Relaxed surfaces of TiHfN4Zn2 (Pm)

Miller indices refer to the conventional cell with roughly a = 5.4 Å, b = 3.1 Å, c = 5.2 Å, beta = 90.0°. A slab's termination, or an adsorbate's site, needn't be the most stable one. Unless it was free, the lattice is the bulk crystal's, which may come from another functional.

A (010) slab (4 Hf, 16 N, 4 Ti and 8 Zn atoms), relaxed in r2SCAN+rVV10 with the first 16 atoms held:
32
Lattice="5.2056 0 0 0.0187 5.4368 0 0 0 25.9349" pbc="T T F"
Ti 0.067 0.041 10.624
N 0.97 1.727 10.624
Zn 2.878 1.754 10.624
N 3.888 3.621 10.624
N 3.93 0.874 12.186
Hf 5.166 2.735 12.186
N 0.945 4.611 12.186
Zn 2.88 4.562 12.186
Ti 0.067 0.041 13.748
N 0.97 1.727 13.748
Zn 2.878 1.754 13.748
N 3.888 3.621 13.748
N 3.93 0.874 15.311
Hf 5.166 2.735 15.311
N 0.945 4.611 15.311
Zn 2.88 4.562 15.311
Zn 2.495 2.536 7.232
N 0.918 1.546 7.375
N 3.877 3.797 7.489
Ti 5.04 0.008 7.727
Hf 5.144 2.679 8.885
N 0.927 4.564 9.026
N 3.95 0.873 9.053
Zn 2.846 4.613 9.098
Zn 2.866 1.801 16.853
N 0.96 1.748 16.968
N 3.931 3.638 16.99
Ti 0.101 5.37 17.077
N 3.938 0.943 18.4
Hf 5.092 2.66 18.369
Zn 2.737 4.969 18.404
N 0.983 4.416 18.464

A (010) slab (6 Hf, 24 N, 6 Ti and 12 Zn atoms), relaxed in r2SCAN+rVV10 with the first 16 atoms held:
48
Lattice="5.2056 0 0 0.0187 5.4368 0 0 0 32.1834" pbc="T T F"
Ti 0.067 0.041 13.748
N 0.97 1.727 13.748
Zn 2.878 1.754 13.748
N 3.888 3.621 13.748
N 3.93 0.874 15.311
Hf 5.166 2.735 15.311
N 0.945 4.611 15.311
Zn 2.88 4.562 15.311
Ti 0.067 0.041 16.873
N 0.97 1.727 16.873
Zn 2.878 1.754 16.873
N 3.888 3.621 16.873
N 3.93 0.874 18.435
Hf 5.166 2.735 18.435
N 0.945 4.611 18.435
Zn 2.88 4.562 18.435
Zn 2.476 2.529 7.215
N 0.897 1.539 7.351
N 3.849 3.805 7.467
Ti 5.016 0.004 7.727
Hf 5.12 2.674 8.838
N 3.914 0.885 9.029
N 0.896 4.559 9.029
Zn 2.813 4.637 9.067
N 0.95 1.734 10.555
Zn 2.853 1.808 10.586
N 3.853 3.616 10.599
Ti 0.057 0.032 10.668
N 3.919 0.873 12.142
Hf 5.161 2.728 12.115
Zn 2.887 4.547 12.179
N 0.96 4.595 12.17
N 0.981 1.735 20.031
Zn 2.885 1.758 19.983
N 3.908 3.639 20.054
Ti 0.09 5.434 20.078
N 3.887 0.912 21.55
Hf 5.199 2.677 21.571
N 0.953 4.585 21.625
Zn 2.883 4.61 21.563
Zn 2.869 1.811 23.134
N 0.962 1.716 23.255
N 3.934 3.634 23.29
Ti 0.092 5.329 23.401
N 3.931 0.923 24.672
Hf 5.097 2.628 24.654
Zn 2.75 4.918 24.653
N 0.983 4.393 24.77
